Relaxed crystal structures

Tl2Ag2SnTe4 (Fmm2), relaxed in r2SCAN:
{"group": "Fmm2", "cell": {"a": 12.104, "b": 12.495, "c": 7.577}, "sites": [["Tl", "8b", 0.25, 0.25, 0], ["Ag", "8c", 0, 0.1137, 0.0967], ["Sn", "4a", 0, 0, 0.5209], ["Te", "8c", 0, 0.1758, 0.7456], ["Te", "8d", 0.1771, 0, 0.2845]]}

Cu2BeSnTe4 (I-4), relaxed in r2SCAN:
{"group": "I-4", "cell": {"a": 6.022, "c": 11.943}, "sites": [["Cu", "2a", 0, 0, 0], ["Cu", "2c", 0, 0.5, 0.25], ["Be", "2b", 0, 0, 0.5], ["Sn", "2d", 0, 0.5, 0.75], ["Te", "8g", 0.2254, 0.2585, 0.3865]]}

ZnIn2SnP4 (I-42m), relaxed in r2SCAN:
{"group": "I-42m", "cell": {"a": 5.775, "c": 11.587}, "sites": [["Zn", "2a", 0, 0, 0], ["In", "4d", 0, 0.5, 0.25], ["Sn", "2b", 0, 0, 0.5], ["P", "8i", 0.2401, 0.2401, 0.1189]]}

Cu2BeSnTe4 (I-42m), relaxed in r2SCAN:
{"group": "I-42m", "cell": {"a": 5.987, "c": 12.066}, "sites": [["Be", "2a", 0, 0, 0], ["Sn", "2b", 0, 0, 0.5], ["Cu", "4d", 0, 0.5, 0.25], ["Te", "8i", 0.2252, 0.2252, 0.1312]]}

ZnIn2SnP4 (I-4), relaxed in r2SCAN:
{"group": "I-4", "cell": {"a": 5.785, "c": 11.535}, "sites": [["In", "2a", 0, 0, 0], ["In", "2c", 0, 0.5, 0.25], ["Zn", "2b", 0, 0, 0.5], ["Sn", "2d", 0, 0.5, 0.75], ["P", "8g", 0.24, 0.2346, 0.3804]]}

Tl2Ag2SnTe4 (P2/c), relaxed in r2SCAN:
{"group": "P2/c", "cell": {"a": 8.345, "b": 7.958, "c": 11.535, "beta": 131.05}, "sites": [["Tl", "2f", 0.5, 0.0701, 0.25], ["Tl", "2f", 0.5, 0.5284, 0.25], ["Ag", "2a", 0, 0, 0], ["Ag", "2e", 0, 0.0398, 0.25], ["Sn", "2e", 0, 0.5584, 0.25], ["Te", "4g", -0.0096, 0.3152, 0.0677], ["Te", "4g", 0.3432, 0.7778, 0.4073]]}
